Relaxed structures: Im-3m Li(110) on P63/mmc PtSb(10-10)

8 cells of Li(110) on 3 of PtSb(10-10), with [001] along [1-21-3]; the film is strained by +3.7% and −2.7% in the plane and −0.1% along its normal. The learned potential PET-MAD placed the film on the substrate, for up to three pairs of terminations. DFT then relaxed up to 6 Å on each side of the interface, with the rest of the substrate held and the rest of the film rigid, and the same atoms of each slab alone.

The interface (Li40Pt24Sb24), relaxed in r2SCAN+rVV10:
88
Lattice="4.16 5.5203 0 -8.3199 5.5203 0 0 0 38.4" pbc="T T F"
Sb 0 1.378 7.276
Sb -4.16 6.899 7.276
Sb 0 6.899 7.276
Pt -2.082 2.747 8.489
Pt -6.246 5.526 8.491
Pt -2.086 5.526 8.491
Pt 2.074 5.526 8.491
Pt -6.242 8.267 8.489
Pt -2.082 8.267 8.489
Sb -4.161 4.137 9.533
Sb -0.002 4.137 9.533
Sb -4.161 9.657 9.533
Sb -6.24 6.899 10.816
Sb -2.08 6.899 10.816
Sb 2.08 6.899 10.816
Pt -4.16 2.765 11.98
Pt 0 2.765 11.98
Pt -4.161 5.516 11.977
Pt -0.001 5.516 11.977
Pt -4.16 8.285 11.98
Pt -4.161 11.036 11.977
Sb -6.24 4.14 13.165
Sb -2.08 4.14 13.165
Sb 2.08 4.14 13.165
Sb 0 1.38 14.366
Sb -4.16 6.9 14.366
Sb 0 6.9 14.366
Pt 2.063 2.773 15.548
Pt -2.104 2.765 15.563
Pt -6.215 5.512 15.558
Pt -2.085 5.507 15.556
Pt 2.107 5.519 15.577
Pt -2.083 8.289 15.56
Sb -4.162 4.116 16.837
Sb -0.002 4.136 16.768
Sb -4.157 9.678 16.802
Sb -2.085 1.419 17.927
Sb -6.242 6.907 17.886
Sb -2.088 6.906 17.887
Pt -0.003 5.555 19.064
Pt 0.007 0.029 19.182
Pt -0.008 2.772 19.181
Pt -4.146 5.528 19.162
Pt -4.195 8.274 19.169
Pt 0.016 8.263 19.356
Sb 2.049 4.194 20.435
Sb -6.256 4.18 20.488
Li -2.116 6.952 20.529
Sb -2.04 4.163 20.578
Li -6.28 6.91 20.553
Li -1.914 1.393 20.692
Li -0.011 5.724 21.662
Li 0.158 2.703 21.832
Li -4.148 5.688 21.792
Li -4.25 8.479 21.761
Li -4.217 2.927 21.948
Li -7.077 5.022 23.133
Li 1.992 4.56 23.47
Li -1.705 4.418 23.559
Li -2.387 7.392 23.941
Li -5.561 7.348 24.145
Li 0.73 7.117 24.307
Li -0.414 1.707 24.352
Li -4.516 4.52 24.407
Li -2.356 3.049 26.561
Li 0.764 3.049 26.561
Li -6.516 5.809 26.561
Li -3.396 5.809 26.561
Li -0.276 5.809 26.561
Li 2.844 5.809 26.561
Li -4.436 8.569 26.561
Li -1.316 8.569 26.561
Li -0.271 1.671 28.976
Li -4.431 4.431 28.976
Li -1.311 4.431 28.976
Li 1.809 4.431 28.976
Li -5.471 7.191 28.976
Li -2.351 7.191 28.976
Li 0.769 7.191 28.976
Li -3.391 9.951 28.976
Li -2.364 3.065 31.336
Li 0.756 3.065 31.336
Li -6.524 5.825 31.336
Li -3.404 5.825 31.336
Li -0.284 5.826 31.336
Li 2.836 5.826 31.336
Li -4.444 8.586 31.336
Li -1.324 8.586 31.336

The strained slab of Im-3m Li(110) alone (Li40), relaxed in r2SCAN+rVV10:
40
Lattice="4.16 5.5203 0 -8.3199 5.5203 0 0 0 23.04" pbc="T T F"
Li -3.484 5.855 6.733
Li -1.435 8.599 6.733
Li -2.466 3.078 6.783
Li 0.654 3.076 6.772
Li -6.605 5.846 6.796
Li -0.347 5.843 6.791
Li 2.766 5.842 6.765
Li -4.56 8.611 6.78
Li -0.28 1.6 9.135
Li -4.445 4.364 9.094
Li -1.324 4.361 9.137
Li 1.802 4.368 9.119
Li -5.471 7.136 9.139
Li -2.35 7.124 9.111
Li 0.747 7.124 9.142
Li -3.408 9.876 9.13
Li -2.331 2.947 11.532
Li 0.789 2.947 11.532
Li -6.491 5.708 11.532
Li -3.371 5.708 11.532
Li -0.251 5.708 11.532
Li 2.869 5.708 11.532
Li -4.411 8.468 11.532
Li -1.291 8.468 11.532
Li -0.245 1.569 13.947
Li -4.405 4.33 13.947
Li -1.285 4.33 13.947
Li 1.835 4.33 13.947
Li -5.445 7.09 13.947
Li -2.325 7.09 13.947
Li 0.795 7.09 13.947
Li -3.365 9.85 13.947
Li -2.338 2.964 16.307
Li 0.781 2.964 16.307
Li -6.498 5.724 16.307
Li -3.378 5.724 16.307
Li -0.258 5.724 16.307
Li 2.862 5.724 16.307
Li -4.418 8.484 16.307
Li -1.298 8.484 16.307
